Relaxed structures: Gd3Si5 on InP(001)

The contact is strained to fit the semiconductor's face, in one or more orientations, and the learned potential PET-MAD chose the terminations. DFT then relaxed each cell, with the semiconductor's middle held.

A periodic cell with two interfaces (Gd40In48P54Si52), relaxed in r2SCAN:
194
Lattice="8.349 0 0 0 12.5235 0 0.0092 5.9923 43.1349" pbc="T T T"
P 0 2.087 0
P 4.175 2.087 0
P 0 6.262 0
P 4.175 6.262 0
P 0 10.436 0
P 4.175 10.436 0
In 2.087 2.087 1.476
In 6.262 2.087 1.476
In 2.087 6.262 1.476
In 6.262 6.262 1.476
In 2.087 10.436 1.476
In 6.262 10.436 1.476
P 2.087 4.174 2.952
P 6.262 4.174 2.952
P 2.087 8.349 2.952
P 6.262 8.349 2.952
P 2.087 12.523 2.952
P 6.262 12.523 2.952
In 4.174 4.174 4.428
In 8.349 4.174 4.428
In 4.174 8.349 4.428
In 8.349 8.349 4.428
In 4.174 12.524 4.428
In 8.349 12.523 4.428
P 4.173 2.071 5.897
P 8.347 2.086 5.885
P 4.173 6.268 5.926
P 8.348 6.266 5.912
P 4.173 10.446 5.905
P 8.347 10.434 5.878
In 2.078 2.038 7.363
In 6.267 2.037 7.363
In 2.075 6.277 7.411
In 6.271 6.276 7.411
In 2.066 10.453 7.367
In 6.279 10.453 7.367
P 2.098 4.125 8.818
P 6.246 4.124 8.819
P 2.078 8.399 8.876
P 6.265 8.399 8.876
P 1.801 12.511 8.895
P 6.54 12.511 8.895
In 4.17 12.457 9.581
In 8.347 4.114 10.273
In 4.172 4.277 10.309
In 4.172 8.487 10.356
In 8.346 8.597 10.376
P 4.171 2.029 11.736
Gd 1.969 12.495 11.824
Gd 6.371 12.495 11.824
P 8.345 2.018 11.944
Si 4.171 6.338 11.914
P 4.17 10.552 11.936
In 8.347 6.282 11.951
P 8.345 10.502 12.16
P 2.317 6.165 13.212
P 6.026 6.164 13.21
Gd 2.009 3.27 13.633
Gd 6.331 3.269 13.634
Gd 2.091 9.069 13.569
Gd 6.251 9.07 13.569
Si 4.169 13.354 13.74
Si 8.344 13.146 13.884
Si 4.17 10.657 15.416
Si 8.345 10.696 15.422
Si 4.17 2.487 15.521
Si 8.345 4.437 15.516
Si 4.171 8.346 15.636
Si 8.345 8.333 15.636
Si 8.345 14.667 15.705
Gd 2.129 12.71 15.797
Gd 6.211 12.71 15.797
Gd 2.098 6.385 15.97
Gd 6.243 6.385 15.969
Gd 2.076 9.572 17.467
Gd 6.265 9.572 17.466
Gd 2.064 3.29 17.579
Gd 6.277 3.29 17.578
Si 4.171 5.287 17.641
Si 4.171 11.553 17.636
Si 8.345 11.59 17.638
Si 8.345 5.325 17.745
Si 4.17 13.871 17.743
Si 4.17 7.625 17.974
Si 8.344 7.635 17.994
Si 8.345 13.884 18.017
Si 8.345 3.838 19.629
Si 4.17 4.022 19.647
Gd 2.109 6.268 19.639
Gd 6.232 6.268 19.639
Si 4.171 10.062 19.563
Si 8.345 10.173 19.567
Gd 2.122 12.547 19.575
Gd 6.219 12.547 19.575
Si 8.345 13.913 21.146
Si 4.17 7.579 21.227
Si 8.345 7.622 21.174
Si 4.171 13.866 21.404
Si 8.346 5.317 21.543
Si 4.171 11.561 21.513
Si 8.346 11.622 21.487
Gd 2.052 3.294 21.664
Gd 6.29 3.294 21.664
Si 4.171 5.25 21.702
Gd 2.066 9.575 21.658
Gd 6.275 9.575 21.658
Gd 2.11 6.409 23.412
Gd 6.233 6.409 23.412
Si 4.171 8.483 23.41
Gd 2.148 12.72 23.38
Gd 6.195 12.72 23.38
Si 8.346 8.429 23.47
Si 8.346 14.663 23.49
Si 4.172 15.013 23.58
Si 8.346 10.776 23.691
Si 8.345 4.454 23.787
Si 4.171 10.746 23.794
Si 4.171 5.077 25.118
Si 4.171 7.395 25.43
Gd 2.013 9.421 25.415
Gd 6.33 9.422 25.415
Si 8.345 13.242 25.434
Si 8.346 7.069 25.471
Si 4.172 13.412 25.522
Gd 2.036 15.644 25.507
Gd 6.308 15.642 25.509
Si 4.173 10.993 26.52
Si 8.346 10.554 27.193
Gd 2.27 6.393 27.272
Gd 6.073 6.391 27.263
Si 4.172 4.321 27.381
Si 8.346 4.575 27.39
Si 4.172 8.648 27.446
Gd 2.012 12.631 27.524
Gd 6.33 12.633 27.537
Si 8.348 14.758 27.453
Si 8.344 8.236 27.661
Si 4.17 14.58 27.666
P 4.169 11.338 28.93
P 8.348 11.45 29.296
Gd 1.994 15.979 29.255
Gd 6.353 15.963 29.259
Gd 2.079 9.52 29.474
Gd 6.261 9.523 29.472
Si 0.015 13.73 29.638
Si 4.181 6.045 29.803
Gd 8.314 6.39 29.98
Gd 4.135 13.517 30.518
P 4.18 7.974 31.199
P 4.176 16.499 31.181
P 8.351 16.573 31.353
P 8.354 8.662 31.451
In 2.434 12.072 32.647
In 5.879 12.106 32.654
In 2.144 8.093 32.843
In 6.213 8.106 32.847
In 2.085 16.374 32.855
In 6.268 16.38 32.856
P 2.103 14.222 34.218
P 6.267 14.234 34.226
P 2.102 5.974 34.27
P 6.26 5.982 34.269
P 2.11 10.165 34.333
P 6.25 10.185 34.324
In 8.356 5.98 35.749
In 0.013 14.325 35.713
In 4.183 14.343 35.723
In 4.181 5.993 35.759
In 4.183 10.18 35.815
In 8.353 10.17 35.765
P 0.008 8.068 37.227
P 4.184 8.07 37.243
P 0.009 12.26 37.231
P 4.183 12.282 37.247
P 0.009 16.412 37.216
P 4.183 16.422 37.22
In 2.096 8.08 38.707
In 6.271 8.08 38.707
In 2.096 12.254 38.707
In 6.271 12.254 38.707
In 2.096 16.429 38.707
In 6.271 16.429 38.707
P 2.096 5.992 40.183
P 6.271 5.992 40.183
P 2.096 10.167 40.183
P 6.271 10.167 40.183
P 2.096 14.341 40.183
P 6.271 14.341 40.183
In 0.009 5.992 41.659
In 4.184 5.992 41.659
In 0.009 10.167 41.659
In 4.184 10.167 41.659
In 0.009 14.341 41.659
In 4.184 14.341 41.659
